Relaxed structures from a DFT study of these cases:
- Mo(CO)6 adsorbed on a full inhibitor layer of pivalic acid (bound by tBuCOOH + OH* → C5H9O2* + H2O; 2.8 per nm²) on amorphous SiO2 with 4.1 OH per nm²
- the reaction [C5H9O2]* + Mo(CO)6 → [C5H9O2]Mo(CO)5* + CO at a full inhibitor layer of pivalic acid (bound by tBuCOOH + OH* → C5H9O2* + H2O; 2.8 per nm²) on amorphous SiO2 with 4.1 OH per nm²
- the reaction Mo(CO)6 → Mo(CO)5* + CO at a full inhibitor layer of pivalic acid (bound by tBuCOOH + OH* → C5H9O2* + H2O; 2.8 per nm²) on amorphous SiO2 with 4.1 OH per nm²
- Mo(CO)6 adsorbed on a full inhibitor layer of pivalic acid (bound by tBuCOOH + OH* → C5H9O2* + H2O; 2.8 per nm²), less one molecule per cell, on amorphous SiO2 with 4.1 OH per nm²
- the reaction [C5H9O2]* + Mo(CO)6 → [C5H9O2]Mo(CO)5* + CO at a full inhibitor layer of pivalic acid (bound by tBuCOOH + OH* → C5H9O2* + H2O; 2.8 per nm²), less one molecule per cell, on amorphous SiO2 with 4.1 OH per nm²
- the reaction Mo(CO)6 → Mo(CO)5* + CO at a full inhibitor layer of pivalic acid (bound by tBuCOOH + OH* → C5H9O2* + H2O; 2.8 per nm²), less one molecule per cell, on amorphous SiO2 with 4.1 OH per nm²

They can include metastable forms and reference structures, such as a clean host or a free molecule. Learned potentials proposed many of the starting structures, and made any amorphous part.

A slab (C25H44MoO69Si29), relaxed in r2SCAN+rVV10 with the first 34 atoms held:
168
Lattice="12.0481 0 0 -0.1842 12.0409 0 0 0 30" pbc="T T F"
H 6.495 8.504 6
H 1.397 2.37 6.221
H 5.891 4.253 6.189
H 11.44 11.547 6.235
O 0.269 11.591 6.618
O 0.771 2.226 6.933
O 8.161 3.645 7.092
H 10.633 4.226 7.212
Si 6.606 3.958 7.436
Si 6.571 8.685 7.449
Si 0.771 0.764 7.654
O 7.192 10.182 7.744
H 2.94 4.14 7.884
Si 9.444 3.98 8.027
O 5.941 2.668 8.148
O 7.549 7.546 8.092
O 5.076 8.57 8.086
O 2.237 0.405 8.21
O 6.488 5.182 8.481
O 9.145 0.083 8.704
O 11.695 0.874 8.784
O 9.067 5.368 8.81
O 3.884 10.753 8.875
O 9.703 2.679 8.951
Si 7.654 6.183 8.968
Si 7.948 10.878 9.001
Si 3.326 0.06 9.346
Si 10.2 1.178 9.301
Si 4.285 9.267 9.312
O 8.806 9.659 9.647
O 2.968 8.441 9.835
O 6.863 11.426 10.101
O 5.329 9.28 10.562
O 2.308 11.819 10.685
Si 3.002 4.295 9.334
O 3.007 5.89 9.48
O 4.476 1.161 9.664
Si 5.363 2.518 9.668
O 4.373 3.742 9.99
O 1.788 3.586 10.148
O 7.321 6.453 10.52
Si 2.841 7.025 10.587
O 6.533 2.643 10.805
O 10.354 1.102 10.908
Si 9.211 9.477 11.205
O 1.415 6.766 11.321
O 10.71 9.99 11.416
O 11.747 3.277 11.625
O 4.13 7.054 11.591
Si 1.321 3.315 11.681
O 9.039 7.964 11.725
Si 7.098 11.473 11.713
O 9.057 3.144 11.799
Si 5.001 8.398 11.917
Si 10.476 2.341 11.962
Si 7.603 2.45 12.01
Si 7.711 7.069 11.954
Si 1.997 0.289 12.128
O 7.9 0.865 12.087
O 8.174 10.349 12.079
O 1.965 1.914 12.214
O 0.333 11.778 12.366
O 6.432 7.927 12.508
O 1.804 4.558 12.634
O 5.852 11.273 12.739
Si 1.26 6.089 12.803
Si 11.426 10.549 12.753
O 4.071 9.283 12.902
O 8.084 5.91 13.003
O 2.78 11.644 13.233
O 0.233 9.276 13.269
O 10.772 1.742 13.436
O 7.098 2.845 13.519
O 11.837 5.984 13.496
H 4.844 5.962 13.662
O 1.99 7.22 13.721
O 10.261 11.164 13.715
Si 3.359 10.309 13.93
Si 1.158 8.496 14.344
Si 10.232 0.576 14.407
Si 5.936 11.322 14.384
O 9.428 4.17 14.474
H 5.335 4.51 14.547
Si 8.723 5.612 14.452
C 4.752 5.428 14.607
O 6.201 0.817 14.837
O 8.731 1.02 14.783
Si 7.389 1.897 14.815
H 3.706 5.165 14.757
O 2.301 9.514 14.838
O 9.797 6.744 14.905
Si 11.381 6.473 14.989
H 4.381 8.078 14.958
O 7.126 10.455 14.993
O 4.487 10.831 14.986
H 7.065 9.482 15.069
H 9.616 3.764 15.351
O 0.15 7.815 15.421
O 7.072 7.779 15.359
O 7.462 5.593 15.523
C 6.638 6.664 15.559
O 0.174 10.829 15.63
C 5.205 6.293 15.799
O 10.957 0.466 15.873
C 4.382 7.555 15.908
O 1.783 5.25 16.16
O 11.602 5.406 16.23
H 3.356 7.303 16.169
O 4.21 2.556 16.253
O 7.244 2.664 16.285
C 11.368 11.359 16.294
H 10.101 9.04 16.443
H 8.919 10.358 16.515
C 4.329 1.474 16.607
H 4.794 8.222 16.667
C 0.776 5.24 16.82
O 9.366 3.066 16.865
H 5.746 4.601 16.996
C 5.096 5.464 17.07
C 9.687 9.825 17.075
C 8.202 2.948 17.192
H 4.07 5.116 17.157
C 2.236 0.274 17.254
Mo 3.935 11.598 17.295
O 1.294 0.908 17.441
H 0.3 9.275 17.648
C 10.795 10.781 17.57
C 5.9 11.28 17.789
H 9.586 0.348 17.934
H 9.21 9.365 17.944
H 5.351 6.046 17.96
C 3.308 9.786 18.005
H 10.92 3.919 18.223
H 7.497 5.318 18.19
H 0.335 2.945 18.304
C 0.696 5.091 18.328
C 11.858 9.983 18.315
O 6.946 11.213 18.256
H 5.575 3.368 18.39
H 2.611 4.083 18.499
H 11.068 6.487 18.485
O 2.877 8.852 18.511
C 10.189 11.855 18.459
C 7.752 3.178 18.634
H 6.151 1.729 18.675
C 11.909 3.857 18.667
H 2.698 5.839 18.723
H 0.614 7.242 18.661
H 11.125 0.538 18.778
H 0.567 10.635 18.753
C 6.311 2.776 18.924
C 7.996 4.676 18.912
H 9.064 4.897 18.888
C 2.095 4.95 18.914
C 0.025 6.353 18.888
C 3.987 0.201 19.112
H 11.385 9.427 19.127
H 9.707 2.493 19.339
H 9.754 11.389 19.346
H 8.404 1.31 19.544
C 8.654 2.369 19.578
H 11.812 3.785 19.753
H 7.613 4.912 19.907
H 6.125 2.891 19.993
H 2.016 4.815 19.994
H -0.047 6.264 19.975
O 3.914 0.591 20.198
H 8.482 2.723 20.597

A slab (C20H44O64Si29), relaxed in r2SCAN+rVV10 with the first 34 atoms held:
157
Lattice="12.0481 0 0 -0.1842 12.0409 0 0 0 27.5" pbc="T T F"
H 6.495 8.504 6
H 1.397 2.37 6.221
H 5.891 4.253 6.189
H 11.44 11.547 6.235
O 0.269 11.591 6.618
O 0.771 2.226 6.933
O 8.161 3.645 7.092
H 10.633 4.226 7.212
Si 6.606 3.958 7.436
Si 6.571 8.685 7.449
Si 0.771 0.764 7.654
O 7.192 10.182 7.743
H 2.94 4.14 7.884
Si 9.444 3.98 8.027
O 5.941 2.668 8.148
O 7.549 7.546 8.092
O 5.076 8.57 8.086
O 2.237 0.405 8.21
O 6.488 5.182 8.481
O 9.145 0.083 8.704
O 11.695 0.874 8.784
O 9.067 5.368 8.81
O 3.884 10.753 8.875
O 9.703 2.679 8.951
Si 7.654 6.183 8.968
Si 7.948 10.878 9
Si 3.326 0.06 9.347
Si 10.2 1.178 9.301
Si 4.285 9.267 9.312
O 8.806 9.659 9.647
O 2.968 8.441 9.835
O 6.863 11.426 10.101
O 5.329 9.28 10.562
O 2.308 11.819 10.685
Si 3 4.306 9.336
O 2.97 5.9 9.491
O 4.471 1.168 9.658
Si 5.355 2.523 9.662
O 4.378 3.758 9.982
O 1.799 3.604 10.168
O 7.295 6.47 10.506
Si 2.832 7.033 10.605
O 6.529 2.634 10.794
O 10.338 1.105 10.905
Si 9.192 9.48 11.215
O 1.41 6.801 11.365
O 10.67 10.019 11.479
O 11.74 3.284 11.573
O 4.133 7.036 11.59
Si 1.312 3.32 11.691
O 9.012 7.969 11.729
Si 7.095 11.493 11.704
O 9.044 3.176 11.779
Si 10.462 2.37 11.923
Si 7.681 7.064 11.945
Si 4.986 8.393 11.925
Si 7.604 2.45 11.99
Si 2.011 0.302 12.135
O 7.937 0.869 12.063
O 8.167 10.36 12.112
O 1.986 1.934 12.217
O 0.312 11.839 12.263
O 6.425 7.939 12.521
O 1.712 4.573 12.677
O 5.85 11.309 12.718
Si 1.189 6.112 12.834
Si 11.459 10.619 12.752
O 4.019 9.237 12.904
O 8.056 5.879 12.956
O 0.327 9.379 13.237
O 2.78 11.597 13.21
O 10.74 1.819 13.409
O 7.088 2.793 13.497
O 11.744 6.074 13.505
O 1.943 7.197 13.798
O 10.413 11.224 13.868
Si 3.376 10.294 13.957
Si 1.158 8.529 14.338
H 7.846 10.123 14.267
Si 5.944 11.293 14.369
Si 10.31 0.683 14.452
Si 8.522 5.774 14.499
O 9.198 4.34 14.742
O 8.771 0.996 14.825
Si 7.397 1.858 14.794
H 4.906 4.848 14.841
O 9.627 6.942 14.811
O 6.218 0.77 14.905
Si 11.208 6.646 14.949
O 2.277 9.542 14.898
O 7.154 10.364 14.892
O 1.069 0.635 14.964
H 4.956 7.354 15.04
O 4.551 10.746 14.956
O 7.127 6.095 15.301
O 0.015 7.979 15.356
H 9.376 4.013 15.653
O 11.098 0.827 15.903
C 4.597 4.803 15.886
H 3.512 4.888 15.934
C 0.402 0.742 15.964
C 4.749 7.296 16.109
O 7.301 2.736 16.169
O 11.367 5.653 16.248
H 4.891 3.833 16.293
H 3.671 7.379 16.256
C 6.724 5.832 16.563
H 5.233 8.145 16.598
C 5.22 5.959 16.695
H 2.803 1.738 16.806
O 1.48 5.625 16.831
H 2.714 12.017 16.794
O 9.293 3.08 17.113
C 8.163 2.663 17.213
C 0.332 5.756 17.162
C 2.474 0.833 17.319
C 0.95 0.757 17.375
O 7.501 5.508 17.429
H 7.815 0.012 17.463
H 0.712 10.623 17.484
H 5.697 1.377 17.612
H 0.704 2.894 17.67
H 10.596 7.705 17.872
C 0.324 11.481 18.037
H 11.339 1.947 18.146
C 0.38 1.959 18.134
H 11.285 11.403 18.084
H 3.73 5.854 18.229
C 4.818 5.863 18.162
H 0.209 8.222 18.215
H 9.271 0.537 18.325
H 2.872 0.848 18.336
H 9.867 5.337 18.313
C 8.181 0.53 18.353
C 7.624 1.967 18.445
C 6.098 1.92 18.468
H 5.671 2.923 18.466
C 11.449 7.563 18.536
H 5.204 4.954 18.623
C 11.902 6.09 18.565
H 5.203 6.711 18.731
H 10.995 4.155 18.976
C 10.721 5.21 18.976
H 0.721 11.439 19.054
H 0.75 1.945 19.163
H 7.668 12.01 19.23
H 1.839 6.596 19.29
H 5.772 1.413 19.379
H 1.399 4.904 19.526
C 1.016 5.926 19.539
H 11.146 7.851 19.545
C 8.17 2.667 19.689
H 9.259 2.663 19.693
H 7.833 3.704 19.727
H 10.416 5.484 19.989
H 7.815 2.149 20.582
H 0.676 6.154 20.551

A slab (C26H44MoO70Si29), relaxed in r2SCAN+rVV10 with the first 34 atoms held:
170
Lattice="12.0481 0 0 -0.1842 12.0409 0 0 0 30" pbc="T T F"
H 6.495 8.504 6
H 1.397 2.37 6.221
H 5.891 4.253 6.189
H 11.44 11.547 6.236
O 0.269 11.591 6.618
O 0.771 2.226 6.933
O 8.161 3.645 7.092
H 10.633 4.226 7.212
Si 6.606 3.958 7.436
Si 6.571 8.685 7.449
Si 0.771 0.764 7.654
O 7.192 10.182 7.744
H 2.94 4.14 7.884
Si 9.444 3.98 8.027
O 5.941 2.668 8.148
O 7.549 7.546 8.092
O 5.076 8.57 8.086
O 2.237 0.405 8.21
O 6.488 5.182 8.481
O 9.145 0.083 8.704
O 11.695 0.874 8.784
O 9.067 5.368 8.81
O 3.884 10.753 8.875
O 9.703 2.679 8.951
Si 7.654 6.183 8.968
Si 7.948 10.878 9.001
Si 3.326 0.06 9.346
Si 10.2 1.178 9.301
Si 4.285 9.267 9.312
O 8.806 9.659 9.647
O 2.968 8.441 9.835
O 6.863 11.426 10.101
O 5.329 9.28 10.562
O 2.308 11.819 10.685
Si 3.006 4.3 9.335
O 2.979 5.895 9.485
O 4.473 1.167 9.658
Si 5.361 2.519 9.667
O 4.384 3.756 9.984
O 1.804 3.592 10.163
O 7.292 6.463 10.511
Si 2.832 7.029 10.597
O 6.53 2.626 10.809
O 10.339 1.109 10.904
Si 9.179 9.468 11.218
O 1.407 6.792 11.347
O 10.657 10.002 11.479
O 11.74 3.289 11.573
O 4.129 7.037 11.587
Si 1.312 3.317 11.686
O 8.992 7.958 11.742
Si 7.087 11.497 11.704
O 9.046 3.171 11.795
Si 10.468 2.367 11.931
Si 4.971 8.399 11.924
Si 7.608 2.441 12.007
Si 7.656 7.061 11.954
Si 1.999 0.297 12.129
O 7.948 0.862 12.068
O 8.142 10.345 12.11
O 1.972 1.928 12.225
O 0.3 11.832 12.237
O 6.407 7.945 12.528
O 1.731 4.569 12.663
Si 11.452 10.614 12.744
O 5.831 11.34 12.709
Si 1.2 6.104 12.817
O 4.008 9.245 12.9
O 7.971 5.88 12.996
O 0.327 9.377 13.225
O 2.774 11.603 13.199
O 10.768 1.805 13.41
O 7.1 2.779 13.522
O 11.755 6.054 13.48
O 1.949 7.197 13.775
O 10.386 11.217 13.836
Si 3.359 10.302 13.954
H 4.985 6.009 14.115
H 7.789 10.114 14.155
Si 1.158 8.525 14.321
Si 5.926 11.306 14.362
Si 10.324 0.667 14.451
Si 8.559 5.723 14.49
O 9.29 4.304 14.65
O 8.792 0.999 14.831
Si 7.414 1.847 14.825
H 5.291 4.4 14.782
O 9.634 6.923 14.751
O 7.142 10.353 14.83
O 6.229 0.767 14.93
H 3.673 5.11 14.887
C 4.741 5.33 14.934
Si 11.213 6.625 14.919
O 2.277 9.529 14.89
O 4.536 10.756 14.946
O 1.02 0.207 15.014
O 0.02 7.954 15.33
O 7.29 5.831 15.498
H 9.444 3.989 15.574
H 4.557 7.986 15.686
O 11.116 0.818 15.9
C 0.389 0.526 15.994
O 7.345 2.71 16.215
O 11.324 5.654 16.235
C 5.043 5.952 16.296
H 3.193 7.032 16.297
C 4.25 7.257 16.44
C 6.517 6.264 16.483
O 9.853 9.989 16.478
O 1.449 5.257 16.555
C 9.075 9.178 16.579
H 2.88 1.353 16.709
H 2.633 11.639 16.883
C 0.385 5.564 17.03
O 9.303 3.282 17.115
H 7.824 0.007 17.243
C 8.252 2.691 17.23
H 5.182 4.001 17.235
C 2.479 0.539 17.317
C 0.954 0.606 17.394
H 3.592 4.771 17.355
C 4.667 4.949 17.399
H 4.383 7.707 17.422
H 0.927 2.772 17.538
O 7.005 6.813 17.456
H 0.505 10.499 17.682
H 5.814 1.485 17.821
O 5.582 10.503 17.84
H 9.431 0.431 17.856
H 11.696 8.019 17.889
C 8.366 0.431 18.088
C 0.509 1.909 18.061
H 11.472 2.008 18.073
H 1.377 7.743 18.181
C 0.234 11.435 18.176
H 2.894 0.622 18.324
H 10.017 6.176 18.335
H 11.199 11.467 18.285
C 7.877 1.855 18.435
H 4.926 5.324 18.39
C 6.031 9.592 18.369
C 0.139 5.962 18.475
C 0.368 7.489 18.512
C 6.37 1.832 18.692
H 10.551 4.58 18.864
C 10.762 5.647 18.932
H 6.004 2.82 18.977
H 2.178 5.478 19.049
H 8.011 11.831 18.956
H 0.876 1.922 19.089
H 0.68 11.434 19.173
H 1.003 4.208 19.422
C 1.161 5.285 19.385
Mo 6.738 7.979 19.419
C 8.654 8.698 19.441
H 6.168 1.148 19.517
H 9.706 2.313 19.522
H 0.245 7.832 19.541
C 8.627 2.364 19.665
O 9.675 9.178 19.657
H 8.359 3.395 19.895
C 4.816 7.481 19.864
H 10.65 5.957 19.973
O 3.754 7.309 20.266
H 1.059 5.682 20.396
H 8.365 1.744 20.524
C 7.373 6.37 20.508
C 6.604 9.024 21.059
O 7.714 5.504 21.176
O 6.52 9.659 22.019

A slab (C25H44MoO69Si29), relaxed in r2SCAN+rVV10 with the first 34 atoms held:
168
Lattice="12.0481 0 0 -0.1842 12.0409 0 0 0 30" pbc="T T F"
H 6.495 8.504 6
H 1.397 2.37 6.221
H 5.891 4.253 6.189
H 11.44 11.547 6.235
O 0.269 11.591 6.618
O 0.771 2.226 6.933
O 8.161 3.645 7.092
H 10.633 4.226 7.212
Si 6.606 3.958 7.436
Si 6.571 8.685 7.449
Si 0.771 0.764 7.654
O 7.192 10.182 7.744
H 2.94 4.14 7.884
Si 9.444 3.98 8.027
O 5.941 2.668 8.148
O 7.549 7.546 8.092
O 5.076 8.57 8.086
O 2.237 0.405 8.21
O 6.488 5.182 8.481
O 9.145 0.083 8.704
O 11.695 0.874 8.784
O 9.067 5.368 8.81
O 3.884 10.753 8.875
O 9.703 2.679 8.951
Si 7.654 6.183 8.968
Si 7.948 10.878 9.001
Si 3.326 0.06 9.346
Si 10.2 1.178 9.301
Si 4.285 9.267 9.312
O 8.806 9.659 9.647
O 2.968 8.441 9.835
O 6.863 11.426 10.101
O 5.329 9.28 10.562
O 2.308 11.819 10.685
Si 3.001 4.303 9.336
O 2.974 5.897 9.486
O 4.473 1.167 9.658
Si 5.358 2.521 9.666
O 4.38 3.756 9.983
O 1.8 3.601 10.169
O 7.294 6.47 10.508
Si 2.832 7.031 10.599
O 6.525 2.63 10.81
O 10.339 1.103 10.904
Si 9.19 9.474 11.215
O 1.41 6.798 11.355
O 10.67 10.008 11.466
O 11.737 3.282 11.58
O 4.135 7.036 11.583
Si 1.308 3.321 11.692
O 9.006 7.963 11.736
Si 7.096 11.488 11.707
O 9.046 3.166 11.782
Si 10.465 2.36 11.932
Si 7.671 7.067 11.948
Si 4.978 8.397 11.922
Si 7.608 2.44 12.002
Si 2.004 0.302 12.13
O 7.941 0.862 12.067
O 8.165 10.354 12.11
O 1.978 1.933 12.223
O 0.305 11.836 12.242
O 6.415 7.939 12.526
O 1.712 4.576 12.673
Si 11.461 10.611 12.736
O 5.856 11.311 12.728
Si 1.189 6.114 12.826
O 4.011 9.236 12.902
O 8.011 5.879 12.973
O 0.338 9.373 13.207
O 2.786 11.604 13.194
O 10.758 1.788 13.409
O 7.116 2.779 13.522
O 11.739 6.089 13.483
O 1.944 7.203 13.785
Si 3.366 10.302 13.949
O 10.405 11.195 13.853
H 4.883 6.224 14.004
Si 1.154 8.534 14.322
H 7.909 10.204 14.376
Si 5.942 11.289 14.381
Si 10.332 0.65 14.454
Si 8.605 5.658 14.452
O 9.395 4.266 14.554
H 5.232 4.586 14.571
O 8.794 0.965 14.832
Si 7.426 1.835 14.817
H 3.625 5.287 14.815
C 4.692 5.505 14.802
O 9.618 6.886 14.821
O 6.236 0.763 14.923
Si 11.213 6.64 14.938
O 2.27 9.545 14.887
O 7.118 10.319 14.913
O 4.542 10.745 14.946
O 1.042 0.36 14.961
O 0.007 7.983 15.333
H 9.532 3.934 15.477
O 7.312 5.602 15.454
H 4.552 8.139 15.791
O 11.119 0.793 15.907
C 0.41 0.578 15.966
O 7.365 2.708 16.199
O 11.402 5.658 16.242
C 5.086 6.064 16.169
C 6.565 6.364 16.248
O 1.551 5.269 16.349
H 3.228 7.109 16.362
C 4.289 7.331 16.476
H 2.918 1.352 16.668
H 2.652 11.638 16.819
C 0.534 5.559 16.925
O 9.341 3.332 17.03
H 5.392 4.08 17.004
O 7.096 7.148 17.013
O 9.566 9.883 17.001
C 8.272 2.787 17.202
H 3.766 4.745 17.228
C 4.83 4.984 17.237
C 2.513 0.535 17.269
H 7.823 0.156 17.427
C 0.992 0.618 17.361
H 0.965 2.784 17.504
H 4.464 7.683 17.492
C 8.745 9.417 17.647
H 0.486 10.516 17.617
O 5.215 10.848 17.85
H 5.823 1.671 17.896
H 9.437 0.613 17.993
C 0.562 1.92 18.039
H 11.172 7.626 18.029
H 0.856 8.001 18.04
H 11.525 2.011 18.067
C 5.925 9.975 18.073
C 0.257 11.45 18.134
C 8.375 0.635 18.238
H 5.104 5.332 18.235
H 2.941 0.595 18.271
H 11.226 11.515 18.263
C 0.406 5.889 18.401
C 7.887 2.079 18.48
H 10.369 5.269 18.538
C 0.078 7.391 18.503
C 6.382 2.067 18.743
H 2.534 6.215 18.701
Mo 7.233 8.569 18.762
H 6.012 3.066 18.977
H 11.522 4.014 18.983
H 2.012 4.557 19.015
C 11.319 5.082 19.034
H 0.946 1.941 19.061
C 1.727 5.606 19.109
H 0.725 11.419 19.12
H 8.21 0.062 19.15
H 9.716 2.628 19.52
H 6.187 1.426 19.605
H 0.012 7.659 19.559
C 8.638 2.688 19.662
H 8.373 3.738 19.802
C 8.516 7.4 19.838
C 5.703 7.705 19.793
H 11.225 5.365 20.082
H 1.625 5.841 20.169
C 7.48 9.804 20.245
O 4.848 7.251 20.408
H 8.378 2.142 20.569
O 9.186 6.877 20.609
O 7.62 10.54 21.127

A slab (C21H36MoO69Si29), relaxed in r2SCAN+rVV10 with the first 34 atoms held:
156
Lattice="12.0481 0 0 -0.1842 12.0409 0 0 0 30" pbc="T T F"
H 6.495 8.504 6
H 1.397 2.37 6.221
H 5.891 4.253 6.189
H 11.44 11.547 6.236
O 0.269 11.591 6.618
O 0.771 2.226 6.933
O 8.161 3.645 7.092
H 10.633 4.226 7.212
Si 6.606 3.958 7.436
Si 6.571 8.685 7.449
Si 0.771 0.764 7.654
O 7.192 10.182 7.744
H 2.94 4.14 7.884
Si 9.444 3.98 8.027
O 5.941 2.668 8.148
O 7.549 7.546 8.092
O 5.076 8.57 8.086
O 2.237 0.405 8.21
O 6.488 5.182 8.481
O 9.145 0.083 8.704
O 11.695 0.874 8.784
O 9.067 5.368 8.81
O 3.884 10.753 8.875
O 9.703 2.679 8.951
Si 7.654 6.183 8.968
Si 7.948 10.878 9.001
Si 3.326 0.06 9.346
Si 10.2 1.178 9.301
Si 4.285 9.267 9.312
O 8.806 9.659 9.647
O 2.968 8.441 9.835
O 6.863 11.426 10.101
O 5.329 9.28 10.562
O 2.308 11.819 10.685
Si 3.005 4.305 9.334
O 2.995 5.898 9.482
O 4.468 1.166 9.66
Si 5.356 2.519 9.664
O 4.378 3.753 9.984
O 1.8 3.605 10.166
O 7.326 6.457 10.52
Si 2.845 7.03 10.595
O 6.516 2.622 10.808
O 10.334 1.1 10.898
Si 9.198 9.485 11.212
O 1.412 6.809 11.324
O 10.681 10.037 11.453
O 11.725 3.285 11.551
O 4.137 7.037 11.591
Si 1.294 3.331 11.684
O 9.028 7.978 11.734
Si 7.099 11.491 11.706
O 9.025 3.182 11.755
Si 10.441 2.378 11.898
Si 4.994 8.391 11.925
Si 7.597 2.444 12
Si 7.707 7.062 11.964
Si 2.009 0.306 12.13
O 7.942 0.867 12.071
O 8.174 10.365 12.106
O 1.967 1.939 12.223
O 0.315 11.852 12.346
O 6.43 7.927 12.518
O 1.681 4.588 12.665
O 5.852 11.314 12.721
Si 1.155 6.134 12.787
Si 11.442 10.606 12.754
O 4.019 9.252 12.889
O 8.107 5.91 13.004
O 0.307 9.372 13.242
O 2.75 11.622 13.247
O 10.708 1.794 13.363
O 11.69 6.159 13.384
O 7.101 2.781 13.515
O 1.924 7.188 13.778
O 10.369 11.208 13.841
Si 3.367 10.289 13.954
Si 1.132 8.511 14.345
Si 10.313 0.673 14.423
Si 5.938 11.292 14.374
Si 8.563 5.716 14.546
H 7.951 10.264 14.491
H 4.762 5.485 14.631
O 9.188 4.244 14.704
Si 7.417 1.854 14.82
O 6.235 0.768 14.906
O 8.793 0.979 14.868
O 2.265 9.53 14.879
O 7.091 10.31 14.918
O 4.535 10.759 14.949
Si 11.302 6.549 14.951
O 9.696 6.806 14.979
H 5.403 7.848 15.229
O 7.156 6.025 15.336
O 0.008 7.954 15.364
O 11.926 2.88 15.604
H 9.421 3.902 15.598
O 11.316 0.737 15.737
C 4.443 5.304 15.659
H 3.374 5.517 15.729
H 2.592 1.182 15.817
H 4.598 4.246 15.891
H 11.861 4.526 15.875
O 11.853 5.492 16.014
C -0.009 1.805 16.142
O 7.311 2.708 16.212
C 5.036 7.676 16.241
H 1.521 11.738 16.227
H 3.979 7.944 16.284
O 9.597 9.749 16.348
C 2.09 0.638 16.622
C 6.679 5.859 16.588
C 5.199 6.204 16.65
H 5.58 8.341 16.916
H 2.046 3.357 17.044
O 9.354 3.016 17.069
C 8.21 2.66 17.232
C 0.966 1.481 17.252
H 2.834 0.403 17.386
C 9.808 9.26 17.358
H 7.314 0.135 17.477
O 7.374 5.489 17.503
C 1.53 2.783 17.815
H 5.595 1.963 17.88
H 11.744 11.771 17.955
H 8.955 0.299 18.133
C 4.663 5.993 18.062
H 3.621 6.318 18.099
H 0.737 3.411 18.227
C 7.901 0.524 18.312
C 0.262 0.673 18.346
H 4.698 4.941 18.345
C 7.683 2.042 18.506
O 1.254 8.814 18.457
H 2.242 2.556 18.611
O 10.324 5.376 18.592
C 6.198 2.332 18.711
C 10.268 6.505 18.718
H 11.477 1.234 18.773
H 6.035 3.405 18.815
H 5.232 6.564 18.794
C 0.158 8.697 18.757
H 0.97 0.453 19.148
H 7.587 0.007 19.221
Mo 10.212 8.513 19.232
C 8.191 8.347 19.535
H 5.863 1.842 19.627
H 9.561 2.348 19.56
C 8.499 2.549 19.692
O 7.059 8.283 19.678
H 8.369 3.626 19.81
C 10.16 10.387 20.033
H 8.163 2.051 20.603
O 10.12 11.406 20.554
C 10.64 7.872 21.131
O 10.877 7.531 22.195
